Relaxed surfaces of TiSe5BaCs2 (P212121)

Miller indices refer to the conventional cell with roughly a = 10.2 Å, b = 6.2 Å, c = 18.1 Å. A slab's termination, or an adsorbate's site, needn't be the most stable one. Unless it was free, the lattice is the bulk crystal's, which may come from another functional.

A (100) slab (8 Ba, 16 Cs, 40 Se and 8 Ti atoms), relaxed in r2SCAN+rVV10:
72
Lattice="6.3403 0 0 0 17.9892 0 0 0 35.8177" pbc="T T F"
Cs 4.846 16.966 8.207
Se 4.81 13.426 8.429
Ba 4.625 10.18 8.979
Se 1.475 11.261 9.119
Se 1.728 15.004 9.119
Cs 4.686 4.305 9.391
Ti 0.399 13.153 10.034
Se 2.738 1.369 10.132
Se 0.345 1.41 10.17
Se 5.928 7.602 10.488
Se 3.536 7.557 10.585
Ti 3.552 13.824 10.559
Cs 1.519 4.601 11.477
Se 4.864 11.921 11.536
Se 4.708 15.663 11.469
Ba 1.527 16.802 11.943
Se 1.649 13.507 12.241
Cs 1.624 10.073 12.496
Cs 4.693 1.096 13.224
Se 4.708 4.528 13.458
Ba 4.828 7.765 13.72
Se 1.538 2.887 14.354
Se 1.638 6.589 14.353
Cs 4.832 13.685 14.429
Se 2.781 16.708 15.126
Se 0.4 16.758 15.148
Ti 2.857 4.799 15.303
Ti 6.023 4.217 15.594
Se 3.585 10.263 15.567
Se 5.97 10.304 15.608
Cs 1.658 13.381 16.324
Se 4.779 2.444 16.521
Se 4.713 6.143 16.538
Ba 1.635 1.205 17.102
Se 1.532 4.485 17.421
Cs 1.551 7.934 17.601
Cs 4.79 16.929 18.217
Se 4.808 13.479 18.397
Ba 4.705 10.2 18.716
Se 1.561 11.439 19.297
Se 1.627 15.138 19.28
Cs 4.682 4.386 19.493
Se 0.371 1.309 20.209
Ti 0.317 13.212 20.224
Se 2.755 1.269 20.25
Ti 3.484 13.793 20.515
Se 3.56 7.714 20.692
Se 5.94 7.764 20.669
Cs 1.508 4.69 21.389
Se 4.803 11.881 21.463
Se 4.702 15.584 21.464
Ba 1.513 16.76 22.097
Se 1.633 13.522 22.36
Cs 1.647 10.09 22.594
Cs 4.717 1.078 23.322
Se 4.692 4.512 23.577
Ba 4.813 7.808 23.874
Se 1.476 2.926 24.282
Se 1.632 6.668 24.349
Cs 4.822 13.595 24.341
Se 2.804 16.552 25.232
Ti 2.788 4.83 25.258
Se 0.412 16.597 25.33
Se 5.995 10.404 25.647
Se 3.603 10.363 25.686
Ti 5.941 4.159 25.784
Cs 1.654 13.299 26.426
Se 4.865 2.267 26.698
Se 4.612 6.009 26.699
Ba 1.716 1.186 26.839
Se 1.53 4.431 27.389
Cs 1.494 7.972 27.61

A (201) slab (12 Ba, 24 Cs, 60 Se and 12 Ti atoms), relaxed in r2SCAN+rVV10 with the first 67 atoms held:
108
Lattice="6.3403 0 0 0 37.358 0 0 0 33.9992" pbc="T T F"
Se 1.536 4.837 12.594
Se 1.546 12.055 12.614
Ti 0.321 14.029 13.03
Ba 4.814 27.074 13.034
Ba 1.644 1.622 13.184
Ti 3.491 14.667 13.188
Se 4.716 16.64 13.603
Se 4.706 23.858 13.623
Ba 1.527 17.959 13.838
Se 1.624 26.068 13.919
Cs 1.652 33.163 14.077
Se 3.577 29.973 14.178
Se 5.961 30.018 14.202
Cs 4.716 20.492 14.355
Cs 4.688 5.3 14.632
Se 4.809 13.088 14.617
Se 3.549 8.825 14.904
Se 5.934 8.851 14.861
Se 1.531 22.505 14.895
Cs 4.794 37.082 14.939
Se 1.634 14.904 15.002
Ti 2.849 24.596 15.298
Ti 6.019 24.133 15.763
Cs 1.624 11.647 16.122
Se 4.804 33.824 16.059
Se 0.379 2.546 16.157
Se 2.764 2.52 16.2
Se 4.701 26.224 16.166
Cs 1.518 6.071 16.429
Se 1.639 35.641 16.444
Cs 1.546 28.237 16.706
Se 2.791 18.711 16.859
Se 0.406 18.756 16.883
Cs 4.822 15.566 16.984
Se 4.794 22.661 17.142
Ba 4.697 30.77 17.222
Se 1.536 24.87 17.438
Se 1.546 32.088 17.458
Ba 4.814 9.749 17.877
Ti 0.321 34.062 17.873
Ba 1.644 21.655 18.027
Ti 3.491 34.7 18.031
Se 4.716 36.674 18.447
Se 4.706 6.534 18.467
Ba 1.527 0.634 18.682
Se 1.624 8.743 18.762
Cs 1.652 15.838 18.921
Se 3.577 12.648 19.022
Se 5.961 12.693 19.045
Cs 4.716 3.167 19.198
Cs 4.688 25.333 19.475
Se 4.809 33.121 19.46
Se 1.531 5.18 19.738
Se 3.549 28.858 19.748
Se 5.934 28.884 19.705
Cs 4.794 19.757 19.783
Se 1.634 34.938 19.845
Ti 2.849 7.271 20.141
Ti 6.019 6.808 20.607
Se 4.804 16.5 20.903
Se 4.701 8.899 21.01
Se 0.379 22.579 21
Se 2.764 22.553 21.043
Cs 1.624 31.68 20.966
Se 1.639 18.316 21.288
Cs 1.518 26.104 21.273
Cs 1.546 10.912 21.55
Ba 4.872 7.108 8.464
Se 4.712 3.838 8.863
Se 1.667 6.062 8.977
Cs 1.67 12.893 9.232
Se 3.561 9.878 9.355
Se 5.946 9.985 9.385
Cs 4.68 0.414 9.605
Se 1.469 2.5 9.998
Cs 4.783 17.217 10.141
Ti 2.796 4.542 10.367
Ti 5.986 4.067 11.004
Se 4.806 13.833 11.207
Se 4.666 6.153 11.411
Se 2.734 19.821 11.432
Se 0.354 19.855 11.438
Cs 1.549 23.054 11.535
Se 1.641 15.568 11.567
Cs 1.542 8.183 11.865
Se 2.819 35.93 12.11
Se 0.428 35.95 12.083
Cs 4.808 32.96 12.175
Se 4.814 2.55 12.389
Ba 4.693 10.747 12.368
Se 2.777 1.36 21.698
Se 0.39 1.466 21.727
Cs 4.841 35.815 21.812
Se 4.841 5.345 22.075
Ba 4.699 13.477 22.09
Se 1.556 7.489 22.295
Se 1.558 14.732 22.297
Ba 1.701 4.215 22.634
Ti 0.339 16.7 22.691
Ti 3.535 17.425 22.962
Ba 1.461 20.573 23.328
Se 4.645 19.481 23.356
Cs 4.736 8.338 24.384
Se 4.868 15.914 24.358
Se 3.535 11.573 24.484
Se 5.908 11.619 24.493
Se 1.631 17.614 24.644
Cs 1.649 14.282 25.814
